Relaxed structures from a DFT study of C6H6 adsorbed on Si-terminated C54-TiSi2(111) precovered with 17.6 Si per nm²

They can include metastable forms and reference structures, such as a clean host or a free molecule. Learned potentials proposed many of the starting structures, and made any amorphous part.

A slab (Si96Ti32), relaxed in rev-vdW-DF2 with the first 40 atoms held:
128
Lattice="13.9682 0 0 -5.9337 13.0041 0 0 0 22.5" pbc="T T F"
Si 10.981 0.555 6
Si 1.509 2.181 6
Si 6.006 3.806 6
Si 10.502 5.432 6
Si 1.03 7.057 6
Si 5.526 8.683 6
Si -3.946 10.308 6
Si 0.551 11.934 6
Si 8.08 1.548 6.934
Si -1.392 3.174 6.934
Si 3.104 4.799 6.934
Si 7.601 6.425 6.934
Si -1.871 8.05 6.934
Si 2.625 9.676 6.934
Si 7.122 11.301 6.934
Si -2.35 12.927 6.934
Ti 13.449 0.798 7.256
Ti 3.977 2.423 7.256
Ti 8.473 4.049 7.256
Ti -0.999 5.674 7.256
Ti 3.498 7.3 7.256
Ti 7.994 8.925 7.256
Ti -1.478 10.551 7.256
Ti 3.019 12.176 7.256
Ti 6.051 0.165 8.19
Ti 10.548 1.791 8.19
Ti 1.076 3.416 8.19
Ti 5.572 5.042 8.19
Ti 10.068 6.667 8.19
Ti 0.597 8.293 8.19
Ti 5.093 9.918 8.19
Ti -4.379 11.544 8.19
Si 1.948 1.04 8.512
Si 6.445 2.666 8.512
Si 10.941 4.291 8.512
Si 1.469 5.917 8.512
Si 5.965 7.542 8.512
Si -3.506 9.168 8.512
Si 0.99 10.793 8.512
Si 5.486 12.419 8.512
Si 8.518 0.44 9.424
Si 13 2.066 9.432
Si 3.533 3.682 9.426
Si 8.026 5.309 9.431
Si -1.433 6.942 9.424
Si 3.05 8.569 9.432
Si 7.551 10.184 9.427
Si -1.926 11.811 9.431
Si 4.313 1.29 9.709
Si 8.807 2.929 9.691
Si -0.659 4.55 9.702
Si 3.833 6.176 9.702
Si 8.329 7.791 9.709
Si -1.144 9.431 9.691
Si 3.358 11.052 9.701
Si 7.849 12.678 9.703
Si 10.933 0.628 10.639
Si 1.433 2.238 10.638
Si 5.926 3.868 10.635
Si 10.437 5.495 10.644
Si 0.982 7.13 10.639
Si 5.45 8.739 10.638
Si -4.025 10.37 10.635
Si 0.486 11.997 10.643
Ti 6.795 1.49 10.978
Ti 11.303 3.13 11.021
Ti 1.834 4.727 10.999
Ti 6.324 6.356 11.017
Ti -3.156 7.993 10.979
Ti 1.353 9.632 11.02
Ti 5.851 11.229 10.998
Ti -3.628 12.859 11.018
Ti 3.879 2.491 11.949
Ti 8.397 4.123 11.949
Ti -1.042 5.781 11.943
Ti -1.554 10.625 11.947
Ti 2.976 12.283 11.943
Ti 13.369 0.898 11.954
Ti 3.418 7.4 11.953
Ti 7.895 8.994 11.951
Si 9.248 1.8 12.129
Si -0.704 8.303 12.132
Si 4.768 0.154 12.174
Si -0.188 3.435 12.155
Si 4.266 5.037 12.161
Si 8.786 6.657 12.175
Si 3.829 9.937 12.153
Si 8.282 11.539 12.161
Si 6.417 2.755 13.13
Si -3.532 9.258 13.132
Si 1.907 1.1 13.19
Si 11.045 4.414 13.213
Si 1.544 6.003 13.157
Si 5.921 7.599 13.19
Si 1.094 10.916 13.211
Si 5.558 12.503 13.157
Si 7.135 0.385 13.35
Si 11.576 2.008 13.416
Si 2.094 3.582 13.422
Si 6.645 5.228 13.405
Si -2.815 6.888 13.353
Si 1.625 8.512 13.414
Si 6.108 10.082 13.425
Si -3.305 11.732 13.406
Si 9.6 0.842 14.438
Si 4.529 3.845 14.397
Si -0.346 7.336 14.439
Si 8.549 10.343 14.397
Si 4.324 1.381 14.488
Si -0.093 2.295 14.452
Si 8.481 3.011 14.523
Si -0.522 4.924 14.471
Si 9.137 5.335 14.455
Si 3.865 6.393 14.535
Si 8.344 7.88 14.492
Si 3.918 8.8 14.453
Si -1.463 9.507 14.52
Si 3.494 11.438 14.475
Si -0.817 11.834 14.456
Si 7.884 12.889 14.535
Si 2.327 0.003 15.402
Si 6.669 1.488 15.402
Si 11.701 3.436 15.448
Si 1.865 4.929 15.388
Si 6.345 6.502 15.401
Si -3.28 7.994 15.405
Si 1.749 9.944 15.447
Si 5.879 11.429 15.389

A slab (Si96Ti32), relaxed in rev-vdW-DF2 with the first 40 atoms held:
128
Lattice="13.9682 0 0 -5.9337 13.0041 0 0 0 22.5" pbc="T T F"
Si 10.981 0.555 6
Si 1.509 2.181 6
Si 6.006 3.806 6
Si 10.502 5.432 6
Si 1.03 7.057 6
Si 5.526 8.683 6
Si -3.946 10.308 6
Si 0.551 11.934 6
Si 8.08 1.548 6.934
Si -1.392 3.174 6.934
Si 3.104 4.799 6.934
Si 7.601 6.425 6.934
Si -1.871 8.05 6.934
Si 2.625 9.676 6.934
Si 7.122 11.301 6.934
Si -2.35 12.927 6.934
Ti 13.449 0.798 7.256
Ti 3.977 2.423 7.256
Ti 8.473 4.049 7.256
Ti -0.999 5.674 7.256
Ti 3.498 7.3 7.256
Ti 7.994 8.925 7.256
Ti -1.478 10.551 7.256
Ti 3.019 12.176 7.256
Ti 6.051 0.165 8.19
Ti 10.548 1.791 8.19
Ti 1.076 3.416 8.19
Ti 5.572 5.042 8.19
Ti 10.068 6.667 8.19
Ti 0.597 8.293 8.19
Ti 5.093 9.918 8.19
Ti -4.379 11.544 8.19
Si 1.948 1.04 8.512
Si 6.445 2.666 8.512
Si 10.941 4.291 8.512
Si 1.469 5.917 8.512
Si 5.965 7.542 8.512
Si -3.506 9.168 8.512
Si 0.99 10.793 8.512
Si 5.486 12.419 8.512
Si 8.517 0.44 9.431
Si 13.007 2.047 9.438
Si 3.535 3.698 9.425
Si 8.029 5.304 9.426
Si -1.441 6.932 9.427
Si 3.04 8.57 9.434
Si 7.561 10.195 9.415
Si -1.924 11.815 9.439
Si 4.317 1.296 9.701
Si 8.817 2.936 9.707
Si -0.66 4.537 9.725
Si 3.826 6.189 9.697
Si 8.321 7.781 9.653
Si -1.146 9.433 9.704
Si 3.357 11.049 9.704
Si 7.866 12.659 9.73
Si 10.913 0.616 10.64
Si 1.446 2.243 10.637
Si 5.938 3.895 10.629
Si 10.434 5.481 10.639
Si 0.968 7.122 10.636
Si 5.427 8.756 10.621
Si -4.023 10.379 10.615
Si 0.46 12.011 10.662
Ti 6.794 1.522 10.975
Ti 11.309 3.099 11.038
Ti 1.822 4.737 11.014
Ti 6.314 6.383 10.973
Ti -3.16 7.979 10.984
Ti 1.356 9.619 11.05
Ti 5.856 11.235 10.976
Ti -3.618 12.873 11.041
Ti 7.905 9.009 11.829
Ti 3.928 2.554 11.889
Ti 2.963 12.26 11.94
Ti 13.425 0.855 11.976
Ti 8.377 4.163 11.971
Ti -1.095 5.738 11.986
Ti 3.389 7.412 11.973
Ti -1.559 10.613 11.979
Si 4.263 5.079 12.146
Si 8.781 6.694 12.115
Si -0.725 8.258 12.13
Si 4.752 0.184 12.248
Si 9.253 1.8 12.156
Si -0.206 3.394 12.172
Si 3.852 9.93 12.201
Si 8.362 11.499 12.285
Si 5.972 7.692 13.089
Si -3.741 9.315 13.088
Si 1.023 10.936 13.141
Si 5.451 12.479 13.109
Si 2.067 1.216 13.17
Si 6.473 2.795 13.17
Si 10.906 4.334 13.215
Si 1.472 6.005 13.187
Si 7.106 0.441 13.27
Si 11.604 1.915 13.434
Si 2.233 3.614 13.411
Si 6.527 5.288 13.391
Si -2.958 6.83 13.406
Si 6.412 10.165 13.41
Si -3.306 11.766 13.44
Si 1.634 8.54 13.482
Si 8.257 8.297 14.336
Si 0.071 2.061 14.43
Si 4.61 3.84 14.382
Si -0.436 7.145 14.392
Si -1.604 9.322 14.374
Si 3.55 11.367 14.444
Si 9.267 0.756 14.499
Si -0.652 4.682 14.521
Si 8.756 5.746 14.453
Si 3.651 6.186 14.508
Si 4.205 8.567 14.472
Si 7.689 12.647 14.53
Si 8.99 3.397 14.583
Si 4.994 0.259 14.735
Si -0.245 11.008 15.154
Si 6.947 1.707 15.348
Si 2.654 0.411 15.369
Si 11.408 3.241 15.439
Si 1.709 4.789 15.414
Si 6.577 6.76 15.392
Si -3.421 8.098 15.409
Si 5.822 11.27 15.404
Si 1.886 9.907 15.498
Si -4.493 11.35 15.523

A slab (Si96Ti32), relaxed in rev-vdW-DF2 with the first 40 atoms held:
128
Lattice="13.9682 0 0 -5.9337 13.0041 0 0 0 22.5" pbc="T T F"
Si 10.981 0.555 6
Si 1.509 2.181 6
Si 6.006 3.806 6
Si 10.502 5.432 6
Si 1.03 7.057 6
Si 5.526 8.683 6
Si -3.946 10.308 6
Si 0.551 11.934 6
Si 8.08 1.548 6.934
Si -1.392 3.174 6.934
Si 3.104 4.799 6.934
Si 7.601 6.425 6.934
Si -1.871 8.05 6.934
Si 2.625 9.676 6.934
Si 7.122 11.301 6.934
Si -2.35 12.927 6.934
Ti 13.449 0.798 7.256
Ti 3.977 2.423 7.256
Ti 8.473 4.049 7.256
Ti -0.999 5.674 7.256
Ti 3.498 7.3 7.256
Ti 7.994 8.925 7.256
Ti -1.478 10.551 7.256
Ti 3.019 12.176 7.256
Ti 6.051 0.165 8.19
Ti 10.548 1.791 8.19
Ti 1.076 3.416 8.19
Ti 5.572 5.042 8.19
Ti 10.068 6.667 8.19
Ti 0.597 8.293 8.19
Ti 5.093 9.918 8.19
Ti -4.379 11.544 8.19
Si 1.948 1.04 8.512
Si 6.445 2.666 8.512
Si 10.941 4.291 8.512
Si 1.469 5.917 8.512
Si 5.965 7.542 8.512
Si -3.506 9.168 8.512
Si 0.99 10.793 8.512
Si 5.486 12.419 8.512
Si 8.52 0.432 9.429
Si 12.99 2.075 9.425
Si 3.544 3.683 9.415
Si 8.032 5.305 9.43
Si -1.443 6.94 9.421
Si 3.039 8.563 9.432
Si 7.56 10.186 9.422
Si -1.927 11.822 9.431
Si 4.317 1.294 9.703
Si 8.818 2.923 9.697
Si -0.661 4.559 9.704
Si 3.828 6.183 9.696
Si 8.338 7.787 9.709
Si -1.147 9.442 9.684
Si 3.353 11.042 9.716
Si 7.847 12.701 9.672
Si 10.923 0.629 10.644
Si 1.428 2.246 10.633
Si 5.94 3.873 10.634
Si 0.955 7.129 10.639
Si 5.427 8.726 10.64
Si -3.99 10.392 10.632
Si 0.483 12.005 10.645
Si 10.426 5.477 10.682
Ti 6.819 1.49 11.011
Ti 11.326 3.127 11.046
Ti 1.84 4.732 10.966
Ti -3.166 7.986 10.959
Ti 1.343 9.635 11.016
Ti 5.833 11.223 10.98
Ti -3.618 12.894 11.019
Ti 6.36 6.365 11.056
Ti 13.366 0.889 11.947
Ti 3.873 2.496 11.924
Ti 8.398 4.107 11.943
Ti -1.082 5.774 11.953
Ti 3.362 7.385 11.974
Ti 7.951 8.972 11.965
Ti -1.573 10.654 11.957
Si 8.291 11.527 12.041
Ti 2.972 12.254 11.97
Si -0.157 3.433 12.149
Si 4.257 5.037 12.115
Si -0.743 8.303 12.087
Si 4.801 0.184 12.172
Si 9.271 1.784 12.179
Si 8.81 6.625 12.241
Si 3.819 9.9 12.228
Si 6.45 2.772 13.15
Si 1.392 5.943 13.141
Si -3.517 9.254 13.103
Si 5.537 12.568 13.079
Si 1.899 1.135 13.243
Si 5.741 7.543 13.187
Si 0.992 10.9 13.209
Si 11.083 4.392 13.305
Si -2.864 6.898 13.346
Si 6.2 10.18 13.292
Si 7.151 0.369 13.404
Si 2.098 3.599 13.353
Si 6.712 5.258 13.421
Si 1.492 8.486 13.373
Si -3.322 11.795 13.412
Si 11.684 2.077 13.504
Si 4.506 3.91 14.349
Si 4.445 1.507 14.446
Si -0.42 7.358 14.389
Si 8.68 10.837 14.385
Si 9.775 0.86 14.506
Si 0.017 2.171 14.474
Si 8.543 2.957 14.514
Si 9.216 5.277 14.549
Si 3.619 6.332 14.454
Si 3.425 11.366 14.48
Si -0.985 11.86 14.493
Si -0.544 4.934 14.585
Si 8.474 8.502 14.586
Si 3.621 8.73 14.552
Si -1.532 9.522 14.582
Si 7.38 12.808 14.791
Si 6.712 1.511 15.413
Si 1.887 4.804 15.396
Si -3.288 7.981 15.443
Si 6.131 8.606 15.394
Si 5.654 11.136 15.445
Si 2.675 0.155 15.464
Si 5.822 6.149 15.456
Si 1.618 9.956 15.451

A slab (C6H6Si96Ti32), relaxed in rev-vdW-DF2 with the first 40 atoms held:
140
Lattice="13.9682 0 0 -5.9337 13.0041 0 0 0 27.5" pbc="T T F"
Si 10.981 0.555 6
Si 1.509 2.181 6
Si 6.006 3.806 6
Si 10.502 5.432 6
Si 1.03 7.057 6
Si 5.526 8.683 6
Si -3.946 10.308 6
Si 0.551 11.934 6
Si 8.08 1.548 6.934
Si -1.392 3.174 6.934
Si 3.104 4.799 6.934
Si 7.601 6.425 6.934
Si -1.871 8.05 6.934
Si 2.625 9.676 6.934
Si 7.122 11.301 6.934
Si -2.35 12.927 6.934
Ti 13.449 0.798 7.256
Ti 3.977 2.423 7.256
Ti 8.473 4.049 7.256
Ti -0.999 5.674 7.256
Ti 3.498 7.3 7.256
Ti 7.994 8.925 7.256
Ti -1.478 10.551 7.256
Ti 3.019 12.176 7.256
Ti 6.051 0.165 8.19
Ti 10.548 1.791 8.19
Ti 1.076 3.416 8.19
Ti 5.572 5.042 8.19
Ti 10.068 6.667 8.19
Ti 0.597 8.293 8.19
Ti 5.093 9.918 8.19
Ti -4.379 11.544 8.19
Si 1.948 1.04 8.512
Si 6.445 2.666 8.512
Si 10.941 4.291 8.512
Si 1.469 5.917 8.512
Si 5.965 7.542 8.512
Si -3.506 9.168 8.512
Si 0.99 10.793 8.512
Si 5.486 12.419 8.512
Si 8.495 0.446 9.435
Si 12.992 2.067 9.432
Si 3.536 3.677 9.425
Si 8.022 5.331 9.425
Si -1.422 6.942 9.421
Si 3.05 8.567 9.431
Si 7.57 10.179 9.405
Si -1.922 11.816 9.43
Si 4.324 1.292 9.719
Si 8.821 2.938 9.676
Si -0.669 4.548 9.699
Si 3.836 6.183 9.694
Si 8.339 7.792 9.71
Si -1.139 9.438 9.691
Si 3.359 11.056 9.726
Si 7.841 12.685 9.691
Si 10.897 0.64 10.636
Si 1.405 2.21 10.631
Si 5.948 3.884 10.638
Si 10.432 5.506 10.606
Si 0.986 7.123 10.636
Si 5.468 8.747 10.636
Si -4.014 10.372 10.632
Si 0.516 11.98 10.698
Ti 5.869 11.252 10.917
Ti 11.297 3.128 11.034
Ti 1.809 4.705 10.984
Ti -3.132 8.001 10.968
Ti -3.616 12.841 11.043
Ti 6.799 1.524 11.071
Ti 6.333 6.374 11.054
Ti 1.4 9.598 11.082
Ti 8.399 4.171 11.855
Ti -1.079 5.775 11.937
Ti 7.9 9.01 11.939
Ti 13.284 0.917 11.954
Ti 3.909 2.465 11.987
Ti 3.421 7.345 11.962
Ti -1.565 10.622 11.974
Ti 2.944 12.281 12.016
Si 9.267 1.813 12.086
Si 4.252 4.997 12.125
Si -0.705 8.28 12.138
Si 8.274 11.562 12.119
Si 4.773 0.13 12.163
Si -0.255 3.43 12.165
Si 8.84 6.68 12.168
Si 3.903 9.924 12.158
Si 1.506 5.969 13.119
Si -3.524 9.258 13.111
Si 5.495 12.481 13.064
Si 1.892 1.091 13.157
Si 6.661 2.896 13.243
Si 10.784 4.429 13.152
Si 5.926 7.685 13.159
Si 1.144 10.865 13.236
Si 2.045 3.542 13.294
Si -2.939 6.822 13.321
Si 6.093 10.137 13.287
Si 7.096 0.465 13.43
Si 11.455 2.031 13.54
Si 6.864 5.371 13.52
Si 1.773 8.507 13.545
Si -3.277 11.713 13.518
Si 4.725 3.881 14.325
Si 9.463 0.804 14.432
Si -0.005 2.213 14.409
Si -0.259 7.224 14.363
Si 8.448 7.88 14.395
Si 8.492 10.311 14.357
Si -0.669 4.869 14.476
Si -0.804 11.293 14.479
Si 3.638 11.445 14.508
Si 7.769 12.815 14.455
Si 3.895 1.674 14.618
Si 3.475 5.922 14.636
Si 4.178 8.144 14.653
Si -1.578 9.165 14.673
Si 9.226 4.482 14.982
Si 7.998 2.486 15.191
Si 5.686 0.357 15.317
Si 2.088 0.034 15.443
Si 1.603 4.541 15.382
Si -3.335 7.745 15.441
Si 5.985 11.312 15.358
Si 11.512 3.553 15.497
Si 7.521 6.072 15.711
Si 2.485 9.584 15.659
C 7.152 2.136 16.914
C 6.5 0.731 17.014
H 6.377 2.919 16.985
H 1.266 11.625 17.254
C 1.546 12.671 17.412
H 5.663 0.749 17.746
C 8.239 2.365 17.914
C 2.708 12.97 18.03
H 8.471 3.397 18.19
H 3.387 12.166 18.323
C 8.972 1.335 18.389
H 9.811 1.518 19.062

A slab (C6H6Si96Ti32), relaxed in rev-vdW-DF2 with the first 40 atoms held:
140
Lattice="13.9682 0 0 -5.9337 13.0041 0 0 0 27.5" pbc="T T F"
Si 10.981 0.555 6
Si 1.509 2.181 6
Si 6.006 3.806 6
Si 10.502 5.432 6
Si 1.03 7.057 6
Si 5.526 8.683 6
Si -3.946 10.308 6
Si 0.551 11.934 6
Si 8.08 1.548 6.934
Si -1.392 3.174 6.934
Si 3.104 4.799 6.934
Si 7.601 6.425 6.934
Si -1.871 8.05 6.934
Si 2.625 9.676 6.934
Si 7.122 11.301 6.934
Si -2.35 12.927 6.934
Ti 13.449 0.798 7.256
Ti 3.977 2.423 7.256
Ti 8.473 4.049 7.256
Ti -0.999 5.674 7.256
Ti 3.498 7.3 7.256
Ti 7.994 8.925 7.256
Ti -1.478 10.551 7.256
Ti 3.019 12.176 7.256
Ti 6.051 0.165 8.19
Ti 10.548 1.791 8.19
Ti 1.076 3.416 8.19
Ti 5.572 5.042 8.19
Ti 10.068 6.667 8.19
Ti 0.597 8.293 8.19
Ti 5.093 9.918 8.19
Ti -4.379 11.544 8.19
Si 1.948 1.04 8.512
Si 6.445 2.666 8.512
Si 10.941 4.291 8.512
Si 1.469 5.917 8.512
Si 5.965 7.542 8.512
Si -3.506 9.168 8.512
Si 0.99 10.793 8.512
Si 5.486 12.419 8.512
Si 8.519 0.44 9.422
Si 13 2.067 9.433
Si 3.533 3.682 9.426
Si 8.026 5.309 9.432
Si -1.433 6.942 9.424
Si 3.05 8.568 9.432
Si 7.552 10.183 9.426
Si -1.927 11.811 9.431
Si 4.311 1.288 9.708
Si 8.807 2.93 9.69
Si -0.659 4.55 9.703
Si 3.833 6.176 9.703
Si 8.329 7.791 9.71
Si -1.144 9.432 9.692
Si 3.359 11.052 9.699
Si 7.849 12.678 9.704
Si 10.932 0.629 10.641
Si 1.431 2.238 10.638
Si 5.925 3.868 10.634
Si 10.437 5.496 10.644
Si 0.983 7.13 10.64
Si 5.45 8.739 10.64
Si -4.026 10.37 10.636
Si 0.486 11.996 10.643
Ti 6.793 1.49 10.969
Ti 11.304 3.131 11.023
Ti 1.835 4.727 11
Ti 6.324 6.355 11.018
Ti -3.155 7.994 10.979
Ti 1.354 9.632 11.021
Ti 5.853 11.227 10.997
Ti -3.628 12.859 11.019
Ti 3.876 2.491 11.948
Ti 8.398 4.123 11.948
Ti -1.043 5.781 11.945
Ti 2.976 12.283 11.937
Ti 13.366 0.9 11.956
Ti 3.419 7.4 11.955
Ti 7.894 8.993 11.954
Ti -1.552 10.625 11.95
Si 9.244 1.798 12.124
Si -0.703 8.302 12.13
Si 4.767 0.155 12.172
Si -0.188 3.436 12.158
Si 4.265 5.036 12.16
Si 8.786 6.657 12.174
Si 3.831 9.937 12.153
Si 8.283 11.54 12.165
Si 6.42 2.747 13.125
Si -3.53 9.259 13.131
Si 1.903 1.101 13.19
Si 11.037 4.413 13.215
Si 1.545 6.003 13.157
Si 5.922 7.596 13.192
Si 1.096 10.92 13.209
Si 5.551 12.5 13.151
Si 7.137 0.387 13.339
Si 11.57 2.008 13.421
Si 2.093 3.583 13.424
Si 6.645 5.222 13.403
Si -2.817 6.888 13.353
Si 1.627 8.516 13.418
Si 6.106 10.082 13.428
Si -3.303 11.733 13.407
Si 9.59 0.862 14.439
Si 4.537 3.847 14.393
Si -0.346 7.347 14.439
Si 8.554 10.341 14.396
Si 4.326 1.383 14.486
Si -0.102 2.295 14.456
Si -0.518 4.938 14.475
Si 9.124 5.318 14.46
Si 3.866 6.401 14.537
Si 8.344 7.871 14.491
Si 3.921 8.809 14.457
Si -1.471 9.51 14.525
Si 3.496 11.467 14.476
Si -0.807 11.835 14.463
Si 7.88 12.891 14.537
Si 8.448 3.002 14.558
Si 2.329 0.006 15.401
Si 6.657 1.465 15.404
Si 11.71 3.452 15.45
Si 1.864 4.93 15.389
Si 6.347 6.495 15.402
Si -3.283 7.988 15.405
Si 1.764 9.962 15.447
Si 5.879 11.437 15.387
H 10.299 1.403 17.742
H 3.419 12.106 17.811
C 9.262 1.247 18.052
C 2.797 12.96 18.092
C 8.47 2.34 18.413
H 8.886 3.35 18.375
H 1.059 11.75 18.518
C 1.474 12.76 18.493
C 7.149 2.14 18.818
C 6.618 0.848 18.858
H 6.529 2.994 19.098
H 5.583 0.693 19.17

A slab (C6H6Si96Ti32), relaxed in rev-vdW-DF2 with the first 40 atoms held:
140
Lattice="13.9682 0 0 -5.9337 13.0041 0 0 0 27.5" pbc="T T F"
Si 10.981 0.555 6
Si 1.509 2.181 6
Si 6.006 3.806 6
Si 10.502 5.432 6
Si 1.03 7.057 6
Si 5.526 8.683 6
Si -3.946 10.308 6
Si 0.551 11.934 6
Si 8.08 1.548 6.934
Si -1.392 3.174 6.934
Si 3.104 4.799 6.934
Si 7.601 6.425 6.934
Si -1.871 8.05 6.934
Si 2.625 9.676 6.934
Si 7.122 11.301 6.934
Si -2.35 12.927 6.934
Ti 13.449 0.798 7.256
Ti 3.977 2.423 7.256
Ti 8.473 4.049 7.256
Ti -0.999 5.674 7.256
Ti 3.498 7.3 7.256
Ti 7.994 8.925 7.256
Ti -1.478 10.551 7.256
Ti 3.019 12.176 7.256
Ti 6.051 0.165 8.19
Ti 10.548 1.791 8.19
Ti 1.076 3.416 8.19
Ti 5.572 5.042 8.19
Ti 10.068 6.667 8.19
Ti 0.597 8.293 8.19
Ti 5.093 9.918 8.19
Ti -4.379 11.544 8.19
Si 1.948 1.04 8.512
Si 6.445 2.666 8.512
Si 10.941 4.291 8.512
Si 1.469 5.917 8.512
Si 5.965 7.542 8.512
Si -3.506 9.168 8.512
Si 0.99 10.793 8.512
Si 5.486 12.419 8.512
Si 8.494 0.449 9.436
Si 12.992 2.068 9.432
Si 3.537 3.676 9.426
Si 8.02 5.331 9.425
Si -1.421 6.94 9.42
Si 3.051 8.567 9.431
Si 7.57 10.18 9.406
Si -1.921 11.816 9.43
Si 4.324 1.291 9.719
Si 8.82 2.942 9.675
Si -0.668 4.547 9.699
Si 3.835 6.182 9.695
Si 8.339 7.793 9.71
Si -1.14 9.437 9.687
Si 3.358 11.057 9.722
Si 7.841 12.686 9.69
Si 10.901 0.642 10.635
Si 1.407 2.208 10.634
Si 5.944 3.885 10.642
Si 10.432 5.506 10.606
Si 0.987 7.122 10.637
Si 5.469 8.747 10.636
Si -4.015 10.371 10.632
Si 0.517 11.982 10.697
Ti 5.867 11.253 10.919
Ti 11.297 3.13 11.036
Ti 1.81 4.702 10.984
Ti -3.131 7.999 10.966
Ti -3.616 12.84 11.043
Ti 6.8 1.531 11.077
Ti 6.332 6.374 11.058
Ti 1.399 9.598 11.077
Ti 8.394 4.172 11.857
Ti -1.077 5.773 11.938
Ti 7.899 9.011 11.937
Ti 13.288 0.917 11.956
Ti 3.908 2.462 11.983
Ti 3.421 7.344 11.964
Ti -1.561 10.62 11.969
Ti 2.952 12.282 12.01
Si 9.267 1.817 12.078
Si 4.249 4.994 12.13
Si -0.705 8.277 12.134
Si 8.274 11.562 12.116
Si 4.77 0.128 12.162
Si -0.253 3.43 12.167
Si 8.838 6.682 12.163
Si 3.9 9.921 12.153
Si 1.51 5.959 13.123
Si -3.515 9.254 13.11
Si 5.506 12.485 13.07
Si 1.908 1.085 13.164
Si 10.776 4.428 13.156
Si 5.919 7.685 13.164
Si 1.169 10.858 13.246
Si 6.676 2.896 13.281
Si 2.049 3.538 13.294
Si -2.942 6.817 13.317
Si 6.09 10.138 13.29
Si 7.09 0.454 13.403
Si 11.463 2.037 13.539
Si 6.86 5.374 13.525
Si 1.763 8.498 13.532
Si -3.277 11.706 13.518
Si 4.714 3.876 14.326
Si 9.464 0.818 14.404
Si 0.003 2.216 14.413
Si -0.26 7.226 14.356
Si 8.454 7.905 14.376
Si 8.495 10.329 14.353
Si -0.666 4.873 14.482
Si -0.808 11.284 14.455
Si 3.64 11.457 14.503
Si 7.772 12.822 14.458
Si 3.481 5.933 14.648
Si 4.149 8.179 14.645
Si 3.902 1.67 14.653
Si -1.58 9.16 14.692
Si 9.204 4.489 14.983
Si 8.006 2.477 15.232
Si 5.707 0.329 15.298
Si 1.608 4.538 15.382
Si -3.341 7.738 15.437
Si 5.984 11.315 15.357
Si 2.095 0.027 15.45
Si 11.505 3.559 15.493
Si 2.412 9.635 15.639
Si 7.524 6.118 15.701
C 6.689 0.553 16.942
H 1.579 12.826 16.876
C 7.246 1.998 16.952
H 6.334 4.039 17.157
C 6.197 2.981 17.401
H 8.118 2.061 17.644
C 5.772 0.248 18.081
C 5.156 2.599 18.171
H -0.261 12.212 18.399
H 4.428 3.343 18.502
C 5.017 1.226 18.627
H 4.296 0.998 19.413
